Relaxed structures from a DFT study of interstitial H near the interface of amorphous Al2O3 on amorphous In3GaZn2O8

They can include metastable forms and reference structures, such as a clean host or a free molecule. Learned potentials proposed many of the starting structures, and made any amorphous part.

A periodic cell (Al52Ga10HIn30O158Zn20, charge +1), relaxed in HSE06:
271
Lattice="11 0 0 0 11 0 0 0 26.1985" pbc="T T T"
O 0.323 10.045 0.205
O 7.521 9.456 0.256
In 8.251 3.514 0.396
O 5.534 7.161 0.627
In 2.575 3.745 0.671
Zn 6.911 0.216 0.81
Zn 3.593 0.336 0.776
O 9.216 5.168 1.058
Ga 5.739 5.282 1.063
In 3.46 7.452 1.095
O 1.304 7.689 1.143
In 9.368 9.077 1.082
O 5.984 3.195 1.159
O 3.866 5.21 1.428
In 0.085 5.993 1.434
Zn 0.064 2.411 1.615
O 9.194 2.256 1.714
O 3.273 9.663 1.75
O 3.309 2.03 1.942
Zn 1.336 9.694 1.935
O 1.048 3.966 2.299
O 9.439 7.488 2.425
O 5.852 0.123 2.452
O 0.877 0.781 2.559
O 8.853 10.502 2.564
In 5.359 2.131 2.798
O 6.5 5.644 2.805
Zn 8.447 5.729 2.754
O 3.907 7.263 3.151
Zn 4.138 5.171 3.419
Ga 10.332 0.081 3.471
Ga 2.343 1.514 3.483
Zn 8.888 2.723 3.537
O 0.554 6.491 3.632
O 0.246 9.427 3.614
In 4.269 9.427 3.579
O 7.175 1.967 3.947
O 9.447 4.498 4.056
Ga 10.193 7.733 4.12
In 7.257 10.68 4.139
O 4.733 3.503 4.236
O 6.133 8.904 4.219
O 3.503 0.316 4.311
In 0.653 4.43 4.344
Zn 2.308 7.08 4.279
O 10.082 1.484 4.582
In 6.412 6.877 4.644
O 2.669 5.255 4.827
O 1.796 2.567 4.905
O 8.531 7.112 5.021
O 2.947 8.653 5.249
Zn 1.198 9.466 5.335
In 6.371 2.873 5.634
O 8.827 10.155 5.554
O 6.866 4.978 5.792
O 10.82 8.115 5.902
Zn 4.336 0.501 6.047
O 6.341 0.469 5.964
In 3.21 3.831 6.144
In 8.977 4.995 6.088
O 0.119 4.845 6.347
In 9.238 1.03 6.43
O 5.238 6.936 6.379
Zn 1.226 1.604 6.558
O 4.599 2.376 6.657
O 8.214 2.925 6.712
In 8.826 8.4 6.811
O 1.198 10.669 6.788
Zn 0.345 6.6 7.09
In 3.88 8.239 7.123
Zn 5.96 5.472 7.477
O 10.669 1.882 7.615
O 4.324 10.273 7.603
O 9.348 6.45 7.678
O 2.216 2.838 7.777
O 1.716 7.816 7.928
O 4.171 4.755 7.971
O 7.163 8.719 8.006
In 6.468 10.716 7.95
Ga 0.9 9.54 8.151
O 8.392 0.518 8.287
In 4.171 2.583 8.735
In 7.928 2.713 8.803
O 10.158 9.263 8.8
O 6.063 1.695 8.957
In 0.486 3.134 9.042
O 6.994 4.689 9.04
O 4.315 7.991 9.205
Zn 8.759 5.624 9.359
O 9.575 3.848 9.671
In 3.842 5.517 9.836
O 1.77 9.826 9.793
In 3.94 10.087 9.81
In 6.465 8.058 9.913
In 9.545 0.123 9.954
O 3.433 1.104 9.982
Zn 1.842 7.836 9.959
O 6.033 10.155 10.166
O 1.947 4.112 10.299
Ga 9.894 8.138 10.335
O 0.006 1.486 10.399
O 8.32 7.241 10.429
O 4.607 3.623 10.639
O 0.211 6.936 10.591
Zn 1.687 0.656 10.674
Zn 6.227 1.124 10.84
O 8.155 1.539 10.757
O 5.54 6.321 10.899
Zn 6.429 4.576 11.047
O 2.797 6.721 11.162
O 9.857 9.63 11.492
Ga 3.06 3.099 11.6
In 9.351 2.838 11.784
In 1.212 5.508 11.888
O 3.707 9.552 12.008
O 2.206 1.624 12.306
O 7.777 4.211 12.34
In 4.429 7.43 12.312
O 10.895 3.965 12.383
O 5.469 1.186 12.595
H 8.377 7.502 12.557
O 6.202 8.456 12.629
O 2.923 4.458 12.805
Zn 5.461 10.276 12.812
O 10.097 1.423 13.318
Ga 10.005 9.21 13.279
O 8.749 7.779 13.412
Ga 0.922 1.537 13.595
O 0.625 8.458 13.749
In 2.494 9.45 13.68
O 0.734 5.756 13.972
O 3.416 7.539 14.044
Ga 5.904 2.046 14.135
O 5.641 3.888 14.105
Al 7.5 4.22 14.114
Al 10.913 4.242 14.104
Zn 3.837 4.534 14.408
O 1.424 0.028 14.519
O 7.683 2.433 14.478
In 7.026 8.423 14.555
O 6.291 10.377 14.65
O 0.943 2.974 14.739
O 9.324 4.566 14.764
O 9.445 10.021 14.831
Al 0.684 7.145 14.957
In 9.13 1.135 15.206
O 7.217 5.76 15.211
O 3.022 9.382 15.744
Al 8.916 5.939 15.837
O 10.109 7.282 15.799
O 5.221 1.565 15.852
O 4.025 5.781 15.949
Al 3.6 7.635 15.891
O 5.575 7.684 15.955
Al 6.12 0.053 16.25
O 1.871 6.867 16.195
O 3.003 3.543 16.275
Al 9.713 8.998 16.288
Al 1.801 10.555 16.261
Al 5.762 5.861 16.368
Al 1.202 2.682 16.499
O 10.363 2.115 16.649
O 8.014 8.528 16.552
Al 2.348 5.2 16.723
O 7.789 0.427 16.762
O 2.011 1.173 16.879
Al 4.539 2.858 16.918
O 0.261 9.732 16.915
O 5.755 4.169 17.146
O 0.626 4.333 17.055
O 8.849 5.11 17.386
O 5.462 9.863 17.38
Al 9.75 3.558 17.468
Al 6.507 8.297 17.475
O 8.027 2.875 17.885
O 6.625 6.408 17.924
O 3.805 7.773 17.868
Al 7.253 4.455 18.085
O 2.56 10.291 18.206
Al 7.885 1.211 18.344
Al 4.055 9.43 18.34
O 4.205 2.041 18.425
O 2.514 5.325 18.469
Al 2.528 1.161 18.708
Al 0.804 9.642 18.664
O 1.401 2.592 18.826
Al 2.675 6.985 18.969
Al 1.077 4.393 19.108
O 6.444 0.606 19.166
O 10.176 3.51 19.225
O 1.294 8.023 19.158
O 6.781 8.55 19.227
O 10.121 9.111 19.259
O 9.314 0.891 19.35
O 10.991 5.771 19.445
O 0.757 0.216 19.578
Al 10.87 1.86 19.572
Al 7.179 6.818 19.673
O 7.483 4.786 19.838
Al 10.632 7.461 19.909
Al 5.062 1.572 19.957
Al 9.401 5.068 20.004
O 8.89 6.835 20.032
O 4.495 9.395 20.131
Al 6.345 10.012 20.285
Al 9.459 10.369 20.262
O 3.341 0.919 20.381
O 3.392 6.807 20.562
O 1.797 4.343 20.919
O 5.893 6.416 20.856
O 5.888 2.875 20.959
O 7.943 10.226 21.054
O 0.418 1.914 21.299
Al 6.09 4.671 21.333
Al 4.789 7.799 21.293
O 5.543 0.407 21.385
Al 0.919 0.198 21.485
Al 3.771 10.528 21.474
O 0.128 7.442 21.619
O 2.061 9.852 21.559
O 9.805 4.651 21.66
Al 2.906 5.525 21.663
O 10.377 10.412 21.745
O 6.128 8.825 21.947
Al 1.342 3.118 22.105
O 4.322 4.595 22.224
Al 6.471 1.721 22.302
Al 1.669 8.173 22.396
Al 0.078 5.776 22.544
O 3.589 8.277 22.588
Al 7.517 9.598 22.644
O 8.13 2.312 22.707
O 7.141 4.873 22.835
O 1.849 6.325 22.823
O 2.726 2.426 23.021
Al 8.783 4.116 23.005
O 0.61 4.066 23.349
O 3.954 10.935 23.289
O 0.984 0.419 23.443
Al 10.399 9.992 23.438
Al 4.106 3.411 23.531
O 8.924 8.904 23.466
O 7 0.096 23.567
O 5.55 2.401 23.694
O 9.768 5.902 23.77
Al 2.618 0.863 23.886
O 0.696 8.805 23.863
O 4.955 6.439 24.104
Al 6.5 5.763 24.25
Al 4.091 7.907 24.217
Al 8.493 1.487 24.259
Al 5.379 10.807 24.344
Al 9.188 7.389 24.419
O 9.792 0.314 24.565
O 9.316 3.368 24.616
O 7.498 7.117 24.845
O 5.335 9.102 24.814
Al 0.053 3.815 24.976
O 3.98 3.383 25.315
Al 0.501 0.58 25.356
O 2.769 8.044 25.355
O 2.321 0.599 25.559
Al 5.661 2.584 25.602
O 6.566 4.614 25.595
Al 0.966 8.393 25.625
O 7.43 1.788 25.659
O 5.165 0.758 25.834
O 10.204 7.773 25.799
Al 6.49 8.208 25.823
O 0.424 2.296 25.857
O 0.99 4.904 26

A periodic cell (Al52Ga10HIn30O158Zn20, charge -1), relaxed in HSE06:
271
Lattice="11 0 0 0 11 0 0 0 26.1985" pbc="T T T"
O 7.548 9.459 0.243
O 0.341 10.055 0.204
In 8.257 3.516 0.388
O 5.544 7.181 0.617
In 2.593 3.746 0.658
Zn 6.936 0.219 0.798
Zn 3.607 0.334 0.77
O 9.253 5.161 1.028
Ga 5.754 5.296 1.045
O 5.999 3.187 1.132
In 3.475 7.461 1.095
O 1.321 7.703 1.133
In 9.392 9.084 1.081
O 3.882 5.218 1.414
In 0.112 6 1.419
Zn 0.07 2.4 1.614
O 9.197 2.256 1.706
O 3.281 9.667 1.746
O 3.31 2.029 1.916
Zn 1.344 9.709 1.952
O 1.065 3.961 2.272
O 5.874 0.123 2.425
O 9.481 7.479 2.399
O 0.881 0.785 2.577
O 8.877 10.492 2.577
O 6.544 5.666 2.749
Zn 8.484 5.715 2.733
In 5.375 2.12 2.772
O 3.923 7.26 3.147
Zn 4.152 5.17 3.424
Ga 10.342 0.072 3.514
Ga 2.364 1.535 3.482
Zn 8.894 2.703 3.542
O 0.591 6.487 3.602
O 0.269 9.429 3.635
In 4.272 9.434 3.583
O 7.179 1.956 3.943
O 9.462 4.486 4.028
Ga 10.22 7.719 4.111
O 4.76 3.501 4.169
O 6.152 8.929 4.189
In 7.275 10.7 4.162
O 3.548 0.344 4.283
In 0.672 4.422 4.315
Zn 2.332 7.088 4.302
O 10.054 1.473 4.612
In 6.455 6.903 4.59
O 2.692 5.255 4.834
O 1.791 2.571 4.893
O 8.558 7.142 4.991
O 2.949 8.694 5.224
Zn 1.191 9.478 5.402
In 6.327 2.882 5.616
O 8.847 10.173 5.587
O 6.881 4.995 5.671
O 10.852 8.086 5.884
Zn 4.341 0.517 6.046
O 6.366 0.503 5.987
In 8.984 4.959 6.071
In 3.122 3.896 6.254
O 0.14 4.863 6.282
O 5.172 6.931 6.255
In 9.185 1.043 6.495
Zn 1.186 1.592 6.547
O 4.53 2.403 6.611
O 8.132 2.939 6.739
In 8.906 8.404 6.841
O 1.151 10.656 6.879
Zn 0.388 6.576 7.083
In 3.905 8.261 7.117
Zn 5.879 5.471 7.309
O 10.612 2.08 7.478
O 9.361 6.404 7.633
O 4.335 10.29 7.58
O 2.145 2.818 7.774
O 1.794 7.763 7.864
O 7.193 8.747 7.946
In 6.453 10.768 7.999
O 4.179 4.716 8.074
Ga 0.949 9.465 8.241
O 8.387 0.554 8.402
In 4.027 2.526 8.717
O 10.198 9.123 8.783
O 5.981 1.727 8.93
In 7.806 2.777 8.852
O 6.854 4.79 8.88
In 0.373 3.003 9.134
O 4.367 8.028 9.186
Zn 8.641 5.592 9.261
O 9.45 3.836 9.727
Zn 2.301 7.52 9.837
O 1.842 9.637 9.848
In 6.587 8.166 9.856
In 3.987 10.057 9.883
O 3.335 1.018 9.963
In 4.794 5.239 10.037
O 6.104 10.186 10.137
In 9.279 0.092 10.208
O 10.923 1.269 10.299
Ga 10.162 8.055 10.35
O 1.802 3.783 10.405
O 8.532 7.189 10.408
O 0.541 6.921 10.635
Zn 1.586 0.451 10.664
O 4.601 3.281 10.72
Zn 5.961 1.643 10.93
O 7.986 1.681 10.891
O 6.046 6.54 11.005
O 3.218 6.329 11.069
O 9.826 9.514 11.521
Ga 2.977 2.869 11.609
In 9.195 2.965 11.937
In 1.402 5.352 11.87
O 3.743 9.501 12.029
Zn 7.796 6.405 12.151
O 2.127 1.374 12.303
In 4.537 7.374 12.425
O 10.848 3.972 12.457
O 5.374 1.213 12.695
O 7.95 4.544 12.665
O 6.254 8.575 12.672
Zn 5.498 10.323 12.794
O 2.873 4.158 12.899
O 10.056 1.385 13.297
Ga 9.886 8.962 13.308
H 5.331 5.995 13.39
O 8.668 7.573 13.511
Ga 0.871 1.481 13.604
In 2.451 9.466 13.653
O 0.588 8.424 13.757
Zn 4.197 4.877 14.003
O 0.823 5.711 13.986
O 3.253 7.571 14.047
Ga 5.932 1.969 14.249
Al 10.962 4.227 14.183
Al 7.531 4.176 14.343
O 7.758 2.363 14.441
O 5.734 3.786 14.382
In 7.091 8.489 14.583
O 1.368 10.983 14.563
O 6.331 10.443 14.698
O 0.932 2.892 14.773
O 9.406 9.934 14.832
Al 0.764 7.115 14.949
O 9.46 4.461 15.11
In 9.19 1.067 15.225
O 7.294 5.663 15.419
O 3.058 9.398 15.774
O 4.041 5.762 15.897
O 10.205 7.256 15.868
Al 3.595 7.632 15.869
O 5.607 7.672 15.95
O 5.262 1.539 15.971
Al 8.978 5.967 15.993
O 1.899 6.855 16.246
Al 6.161 0.041 16.323
Al 9.751 8.956 16.303
Al 1.804 10.531 16.264
O 2.966 3.488 16.41
Al 5.75 5.842 16.403
Al 1.253 2.654 16.534
O 8.066 8.46 16.621
O 10.392 2.048 16.712
Al 2.427 5.17 16.682
O 7.843 0.391 16.802
O 2.031 1.124 16.911
Al 4.532 2.869 16.947
O 0.274 9.724 16.938
O 0.617 4.311 17.074
O 5.713 4.188 17.266
Al 9.79 3.594 17.373
O 5.499 9.835 17.42
Al 6.527 8.264 17.494
O 8.899 5.182 17.587
O 8.038 2.904 17.81
O 3.832 7.753 17.872
O 6.606 6.415 17.977
Al 7.258 4.469 18.115
Al 7.917 1.25 18.336
Al 4.064 9.408 18.334
O 2.575 10.27 18.271
O 4.211 2.021 18.457
O 2.532 5.314 18.451
Al 2.551 1.151 18.714
Al 0.819 9.636 18.677
O 1.423 2.577 18.834
Al 2.675 6.969 18.943
Al 1.082 4.386 19.049
O 6.472 0.632 19.169
O 10.189 3.506 19.186
O 1.303 8.017 19.173
O 6.804 8.553 19.254
O 10.132 9.109 19.278
O 9.311 0.916 19.377
Al 10.876 1.871 19.541
O 0.031 5.773 19.464
O 0.74 0.208 19.585
Al 7.193 6.825 19.695
O 7.473 4.765 19.877
Al 9.419 5.057 19.93
Al 10.642 7.458 19.911
Al 5.069 1.572 19.965
O 8.904 6.826 20.037
O 4.515 9.394 20.138
Al 6.365 10.025 20.27
Al 9.476 10.385 20.259
O 3.334 0.92 20.418
O 3.408 6.81 20.545
O 1.82 4.337 20.906
O 5.911 6.424 20.882
O 5.891 2.868 20.975
O 7.958 10.23 21.055
O 0.423 1.918 21.289
Al 6.121 4.669 21.317
Al 4.802 7.805 21.281
O 5.558 0.4 21.383
Al 0.93 0.205 21.463
Al 3.777 10.517 21.471
O 9.811 4.657 21.623
Al 2.921 5.522 21.636
O 0.124 7.455 21.628
O 2.063 9.848 21.563
O 10.386 10.425 21.75
O 6.138 8.824 21.969
Al 1.355 3.12 22.082
O 4.338 4.603 22.22
Al 6.489 1.714 22.296
Al 1.676 8.169 22.385
Al 0.083 5.771 22.504
O 3.6 8.274 22.583
Al 7.533 9.599 22.638
O 8.147 2.311 22.694
O 7.158 4.868 22.836
O 1.857 6.32 22.798
O 2.736 2.432 23.02
Al 8.805 4.12 22.977
O 0.611 4.06 23.33
O 3.962 10.932 23.286
O 0.994 0.423 23.446
Al 10.419 10 23.434
Al 4.122 3.413 23.515
O 8.943 8.911 23.465
O 7.014 0.098 23.561
O 5.564 2.395 23.688
O 9.784 5.901 23.752
Al 2.629 0.867 23.876
O 0.714 8.811 23.861
O 4.972 6.443 24.115
Al 8.519 1.503 24.25
Al 6.52 5.769 24.238
Al 4.109 7.911 24.21
Al 5.393 10.808 24.329
Al 9.212 7.391 24.404
O 9.806 0.32 24.566
O 9.327 3.367 24.6
O 7.519 7.125 24.833
O 5.351 9.107 24.809
Al 0.065 3.823 24.962
Al 0.517 0.588 25.348
O 3.998 3.387 25.301
O 2.787 8.05 25.349
O 2.337 0.609 25.552
O 7.446 1.788 25.644
Al 5.67 2.573 25.589
O 6.591 4.634 25.593
Al 0.985 8.404 25.62
O 5.176 0.755 25.82
O 10.223 7.779 25.787
Al 6.51 8.215 25.811
O 0.432 2.303 25.851
O 1.014 4.911 25.978

A periodic cell (Al52Ga10HIn30O158Zn20, net moment 1 μB), relaxed in HSE06:
271
Lattice="11 0 0 0 11 0 0 0 26.1985" pbc="T T T"
O 7.54 9.47 0.237
O 0.346 10.064 0.186
In 8.248 3.523 0.402
In 2.591 3.761 0.649
O 5.541 7.183 0.606
Zn 6.937 0.234 0.797
Zn 3.609 0.351 0.765
O 9.253 5.174 1.008
Ga 5.751 5.302 1.039
O 6.001 3.193 1.136
In 3.471 7.469 1.08
O 1.318 7.709 1.122
In 9.385 9.091 1.081
O 3.881 5.227 1.407
In 0.116 6.002 1.417
Zn 0.071 2.423 1.601
O 9.2 2.264 1.709
O 3.281 9.678 1.727
O 3.317 2.047 1.907
Zn 1.344 9.712 1.933
O 1.059 3.987 2.261
O 5.874 0.141 2.425
O 9.469 7.49 2.403
O 0.881 0.798 2.556
O 8.875 10.509 2.568
O 6.541 5.663 2.746
Zn 8.482 5.727 2.713
In 5.369 2.14 2.785
O 3.931 7.275 3.131
Zn 4.154 5.194 3.41
Ga 10.347 0.093 3.492
Ga 2.366 1.534 3.456
Zn 8.903 2.718 3.543
O 0.59 6.506 3.604
O 0.264 9.441 3.615
In 4.289 9.452 3.555
O 7.181 1.975 3.947
O 9.464 4.506 4.016
Ga 10.22 7.736 4.109
In 7.281 10.706 4.146
O 4.742 3.523 4.2
O 6.162 8.939 4.178
O 3.562 0.361 4.273
In 0.671 4.445 4.313
Zn 2.339 7.11 4.283
O 10.057 1.478 4.615
In 6.456 6.914 4.576
O 2.686 5.279 4.824
O 1.798 2.583 4.86
O 8.562 7.144 5.005
O 2.982 8.708 5.211
Zn 1.214 9.48 5.354
In 6.36 2.893 5.626
O 8.837 10.169 5.592
O 6.881 4.999 5.684
O 10.863 8.106 5.885
Zn 4.364 0.519 6.029
O 6.391 0.506 5.997
In 8.984 5.011 6.049
In 3.187 3.856 6.152
O 0.122 4.851 6.299
O 5.222 6.971 6.281
In 9.158 1.041 6.482
Zn 1.206 1.573 6.479
O 4.574 2.389 6.623
O 8.17 2.964 6.768
In 8.895 8.423 6.84
O 1.245 10.649 6.832
Zn 0.403 6.583 7.06
In 3.915 8.278 7.104
Zn 5.896 5.489 7.315
O 10.656 1.908 7.515
O 9.371 6.449 7.638
O 4.349 10.327 7.619
O 2.168 2.831 7.704
O 1.812 7.785 7.853
O 7.205 8.804 8.014
In 6.468 10.806 8.015
O 4.222 4.705 8.095
Ga 0.936 9.481 8.184
O 8.384 0.591 8.435
In 4.039 2.577 8.703
O 10.201 9.169 8.798
In 7.837 2.802 8.865
O 6.878 4.848 8.943
O 5.982 1.74 8.957
In 0.415 3.009 9.02
O 4.382 8.055 9.21
Zn 8.687 5.637 9.255
O 9.544 3.897 9.713
Zn 2.339 7.558 9.79
O 1.822 9.73 9.793
In 3.931 10.149 9.801
In 6.568 8.159 9.878
In 4.896 5.245 10.034
O 3.285 1.153 10.052
In 9.291 0.121 10.235
Ga 10.187 8.082 10.345
O 6.028 10.174 10.293
O 10.86 1.426 10.44
O 1.838 3.679 10.363
O 8.539 7.213 10.45
O 0.589 6.946 10.597
Zn 1.494 0.464 10.683
O 4.681 3.323 10.792
O 8.038 1.783 10.906
Zn 6.053 1.805 10.958
O 3.256 6.316 11.023
O 6.029 6.552 11.208
Ga 3.022 2.715 11.546
O 9.913 9.515 11.574
In 1.498 5.29 11.658
In 9.424 3.061 11.817
O 3.637 9.483 11.952
Zn 7.878 6.391 12.183
In 4.468 7.483 12.335
O 2.1 1.296 12.357
Zn 5.489 10.353 12.387
O 10.884 4.353 12.577
O 7.96 4.489 12.594
O 5.359 1.217 12.654
O 2.876 4.095 12.807
O 6.144 8.64 12.82
H 5.487 3.814 13.049
O 10.027 1.535 13.334
Ga 9.926 8.883 13.337
Ga 0.843 1.394 13.647
O 8.614 7.588 13.569
In 2.426 9.406 13.642
O 0.604 8.203 13.771
O 5.602 3.745 14.007
O 3.347 7.517 14.021
Ga 6.01 1.69 14.283
Al 0.065 4.233 14.31
Al 7.662 4.164 14.293
Zn 3.616 4.373 14.474
O 7.684 2.415 14.604
In 7.103 8.711 14.615
O 1.256 10.86 14.565
O 0.931 2.799 14.808
O 1.213 5.446 14.803
O 9.412 9.923 14.826
O 6.447 10.738 14.756
O 9.45 4.535 14.996
Al 0.777 7.103 15.148
In 9.159 1.073 15.253
O 7.22 5.581 15.358
O 3.117 9.438 15.69
O 3.997 5.784 15.855
O 10.166 7.254 15.923
Al 3.652 7.677 15.867
O 5.617 7.694 15.913
O 5.25 1.624 16.026
Al 8.913 5.972 15.95
O 2.958 3.546 16.29
Al 9.731 8.975 16.34
Al 1.826 10.502 16.27
Al 5.711 5.866 16.379
O 1.947 7.117 16.437
Al 6.183 0.144 16.457
Al 1.186 2.616 16.598
Al 2.193 5.261 16.564
O 8.028 8.506 16.613
O 10.345 2.051 16.74
O 7.892 0.396 16.885
O 2.048 1.119 16.884
O 0.273 9.717 16.941
Al 4.472 2.903 17.012
O 0.544 4.281 17.11
O 5.682 4.203 17.21
O 5.486 9.852 17.4
Al 9.748 3.579 17.455
O 8.854 5.158 17.52
Al 6.487 8.265 17.492
O 8.001 2.906 17.869
O 6.601 6.415 17.941
O 3.939 7.761 17.885
Al 7.223 4.484 18.099
O 2.577 10.242 18.216
Al 7.921 1.263 18.413
O 2.481 5.315 18.351
Al 4.083 9.416 18.362
O 4.151 2.06 18.497
Al 2.506 1.117 18.734
Al 0.821 9.624 18.68
O 1.391 2.572 18.771
Al 2.682 6.968 18.856
O 6.428 0.635 19.146
Al 1.08 4.395 19.052
O 10.158 3.498 19.234
O 1.312 8.012 19.176
O 6.78 8.551 19.244
O 10.134 9.113 19.273
O 9.319 0.911 19.425
O 0.006 5.767 19.453
O 0.783 0.222 19.559
Al 10.87 1.869 19.565
Al 7.181 6.823 19.687
O 7.457 4.786 19.859
Al 10.642 7.454 19.907
Al 5.041 1.576 19.989
Al 9.4 5.065 19.962
O 8.894 6.835 20.016
O 4.501 9.401 20.141
Al 6.345 10.009 20.294
Al 9.463 10.363 20.278
O 3.315 0.897 20.421
O 3.406 6.793 20.481
O 1.83 4.317 20.861
O 5.902 6.423 20.871
O 5.892 2.866 20.973
O 7.943 10.227 21.057
O 0.446 1.92 21.281
Al 6.102 4.67 21.323
Al 4.784 7.791 21.258
O 5.546 0.403 21.379
Al 0.943 0.206 21.48
O 2.053 9.833 21.549
Al 3.766 10.5 21.489
O 9.796 4.672 21.638
Al 2.915 5.526 21.59
O 0.098 7.458 21.625
O 10.394 10.428 21.745
O 6.124 8.824 21.944
Al 1.366 3.13 22.078
O 4.329 4.609 22.193
Al 6.486 1.707 22.311
Al 1.661 8.168 22.373
Al 0.069 5.782 22.516
O 3.592 8.263 22.56
Al 7.51 9.598 22.646
O 8.145 2.316 22.692
O 7.147 4.876 22.831
O 1.85 6.317 22.755
O 2.746 2.45 23.01
Al 8.788 4.123 22.983
O 0.611 4.071 23.316
O 3.954 10.932 23.287
O 1.011 0.434 23.428
Al 10.405 9.997 23.432
O 6.989 0.1 23.546
Al 4.125 3.439 23.514
O 8.929 8.914 23.458
O 5.561 2.414 23.684
O 9.781 5.904 23.768
O 0.705 8.811 23.848
Al 2.637 0.893 23.878
O 4.958 6.432 24.098
Al 6.51 5.774 24.238
Al 4.102 7.905 24.194
Al 8.547 1.542 24.259
Al 5.384 10.808 24.335
Al 9.201 7.397 24.41
O 9.813 0.331 24.549
O 9.326 3.37 24.594
O 7.507 7.132 24.826
O 5.346 9.102 24.791
Al 0.063 3.838 24.953
Al 0.521 0.598 25.341
O 3.998 3.401 25.296
O 2.779 8.051 25.329
O 2.338 0.635 25.549
O 7.449 1.798 25.639
Al 5.671 2.586 25.586
O 6.585 4.632 25.585
Al 0.979 8.411 25.611
O 5.176 0.765 25.815
O 0.423 2.315 25.837
O 10.214 7.796 25.783
Al 6.505 8.225 25.809
O 1.017 4.925 25.962
